Relaxed surfaces of PrCd3 (Fm-3m)

Miller indices refer to the conventional cell with roughly a = 7.2 Å. A slab's termination, or an adsorbate's site, needn't be the most stable one. Unless it was free, the lattice is the bulk crystal's, which may come from another functional.

A (110) slab (18 Cd and 6 Pr atoms), relaxed in PBEsol:
24
Lattice="5.0887 0 0 0 7.1965 0 0 0 28.2818" pbc="T T F"
Cd 2.544 1.931 7.373
Cd 2.544 5.265 7.373
Pr 0 0 7.855
Cd 0 3.598 7.929
Pr 2.544 3.598 10.122
Cd 2.544 0 10.243
Cd 0 1.761 10.413
Cd 0 5.436 10.413
Cd 2.544 1.811 12.727
Cd 2.544 5.386 12.727
Cd 0 3.598 12.864
Pr 0 0 12.996
Pr 2.544 3.598 15.286
Cd 2.544 0 15.418
Cd 0 1.787 15.555
Cd 0 5.409 15.555
Cd 2.544 1.838 17.869
Cd 2.544 5.359 17.869
Cd 0 3.598 18.038
Pr 0 0 18.16
Cd 2.544 0 20.352
Pr 2.544 3.598 20.427
Cd 0 1.667 20.909
Cd 0 5.53 20.909

A (331) slab (42 Cd and 14 Pr atoms), relaxed in PBEsol:
56
Lattice="5.0887 0 0 0 22.1813 0 0 0 27.117" pbc="T T F"
Cd 2.544 1.746 7.957
Cd 0 3.29 8.064
Cd 0 12.667 8.483
Cd 0 9.039 8.645
Pr 0 0.046 8.717
Cd 2.544 20.329 8.695
Pr 2.544 10.914 8.77
Cd 0 6.048 9.082
Cd 2.544 17.196 9.325
Cd 2.544 7.601 9.589
Cd 0 18.812 9.569
Pr 2.544 4.193 10.066
Pr 0 15.372 10.171
Cd 2.544 13.508 10.532
Cd 0 2.405 10.804
Cd 2.544 0.608 11.1
Cd 0 11.596 11.281
Cd 0 21.056 11.574
Pr 0 8.107 11.685
Cd 2.544 9.865 11.653
Pr 2.544 19.279 11.734
Cd 2.544 6.357 12.409
Cd 0 17.509 12.445
Cd 0 4.707 12.726
Cd 2.544 15.823 12.652
Cd 2.544 3.015 13.08
Cd 0 14.16 13.091
Pr 0 1.167 13.559
Pr 2.544 12.258 13.559
Cd 0 10.356 14.026
Cd 2.544 21.501 14.037
Cd 0 19.809 14.391
Cd 2.544 8.693 14.465
Cd 0 7.007 14.672
Cd 2.544 18.16 14.708
Pr 2.544 5.238 15.383
Pr 0 16.409 15.432
Cd 0 3.46 15.543
Cd 2.544 14.651 15.464
Cd 0 12.92 15.836
Cd 2.544 1.727 16.017
Cd 0 22.111 16.313
Cd 2.544 11.008 16.585
Pr 0 9.144 16.946
Pr 2.544 20.323 17.051
Cd 0 5.704 17.548
Cd 2.544 16.915 17.528
Cd 2.544 7.32 17.792
Cd 0 18.468 18.035
Pr 2.544 13.602 18.347
Pr 0 2.289 18.4
Cd 2.544 4.187 18.422
Cd 0 15.478 18.472
Cd 0 11.849 18.634
Cd 0 21.227 19.053
Cd 2.544 0.589 19.16

A (311) slab (42 Cd and 14 Pr atoms), relaxed in PBEsol:
56
Lattice="5.0887 0 0 0 16.8774 0 0 0 30.7489" pbc="T T F"
Pr 0 0.212 8.035
Cd 2.544 6.247 8.391
Cd 0 13.885 8.457
Cd 0 7.717 8.898
Cd 2.544 2.135 9.032
Cd 0 10.79 9.062
Cd 2.544 15.777 9.27
Pr 0 4.59 9.696
Cd 2.544 9.354 9.687
Pr 2.544 12.648 9.905
Cd 0 1.667 10.676
Cd 0 15.348 11.081
Cd 2.544 6.828 11.266
Cd 2.544 3.805 11.557
Cd 0 12.256 11.69
Pr 0 9.105 11.887
Pr 2.544 0.633 12.119
Cd 2.544 14.401 12.544
Cd 0 6.002 12.576
Cd 2.544 11.451 13.211
Cd 0 3.08 13.28
Cd 2.544 8.46 13.713
Cd 0 16.873 13.739
Pr 2.544 5.362 14.332
Pr 0 13.832 14.333
Cd 0 10.668 14.701
Cd 2.544 2.287 14.796
Cd 0 7.672 15.374
Cd 2.544 16.11 15.374
Cd 0 4.675 16.048
Cd 2.544 13.056 15.953
Pr 0 1.511 16.415
Pr 2.544 9.981 16.417
Cd 2.544 6.883 17.036
Cd 0 15.347 17.01
Cd 2.544 3.892 17.538
Cd 0 12.264 17.469
Cd 2.544 0.942 18.204
Cd 0 9.341 18.173
Pr 2.544 14.71 18.63
Pr 0 6.238 18.862
Cd 0 3.087 19.059
Cd 2.544 11.538 19.192
Cd 2.544 8.515 19.483
Cd 0 16.872 19.667
Cd 0 13.676 20.073
Pr 2.544 2.695 20.844
Cd 2.544 5.989 21.062
Pr 0 10.753 21.052
Cd 2.544 16.444 21.479
Cd 0 4.553 21.687
Cd 2.544 13.208 21.717
Cd 0 7.626 21.851
Cd 0 1.459 22.292
Cd 2.544 9.096 22.358
Pr 0 15.131 22.714

A (111) slab (24 Cd and 8 Pr atoms), relaxed in PBEsol with the first 14 atoms held:
32
Lattice="5.0887 0 0 0 8.8139 0 0 0 32.1797" pbc="T T F"
Pr 0 2.938 12.974
Pr 2.544 7.345 12.974
Cd 2.544 1.469 14.012
Cd 0 5.876 14.012
Cd 0 0 15.051
Cd 2.544 4.407 15.051
Cd 0 2.938 16.09
Cd 2.544 7.345 16.09
Pr 2.544 1.469 17.129
Pr 0 5.876 17.129
Cd 0 0 18.167
Cd 2.544 4.407 18.167
Cd 0 2.938 19.206
Cd 2.544 7.345 19.206
Cd 0 5.912 7.969
Pr 2.544 4.317 8.822
Pr 0 0.09 8.894
Cd 2.544 7.298 9.716
Cd 0 2.988 9.836
Cd 2.544 1.421 10.768
Cd 0 5.908 10.989
Cd 2.544 4.392 11.915
Cd 0 0.015 11.954
Cd 2.544 1.446 20.169
Cd 0 5.893 20.2
Pr 2.544 4.375 21.345
Pr 0 0.021 21.428
Cd 0 2.93 22.978
Cd 2.544 7.383 22.958
Cd 2.544 1.468 23.073
Cd 0 5.913 23.094
Cd 2.544 4.503 24.296

A (211) slab (21 Cd and 7 Pr atoms), relaxed in PBEsol:
28
Lattice="5.0887 0 0 0 12.4648 0 0 0 24.3739" pbc="T T F"
Cd 2.544 3.267 7.501
Pr 2.544 0.106 7.934
Cd 2.544 9.386 7.93
Cd 2.544 6.34 8.075
Cd 0 4.826 8.484
Cd 0 11.191 9.107
Pr 0 8.031 9.203
Cd 0 1.916 9.309
Pr 2.544 4.168 10.448
Cd 2.544 1.088 10.808
Cd 2.544 10.397 10.772
Cd 2.544 7.327 10.952
Pr 0 0 12.187
Cd 0 3.191 12.18
Cd 0 6.232 12.187
Cd 0 9.274 12.194
Cd 2.544 5.138 13.422
Cd 2.544 2.067 13.602
Cd 2.544 11.377 13.566
Pr 2.544 8.297 13.926
Cd 0 10.549 15.064
Pr 0 4.434 15.17
Cd 0 1.273 15.267
Cd 0 7.639 15.89
Cd 2.544 6.125 16.299
Cd 2.544 3.079 16.444
Pr 2.544 12.358 16.44
Cd 2.544 9.198 16.873
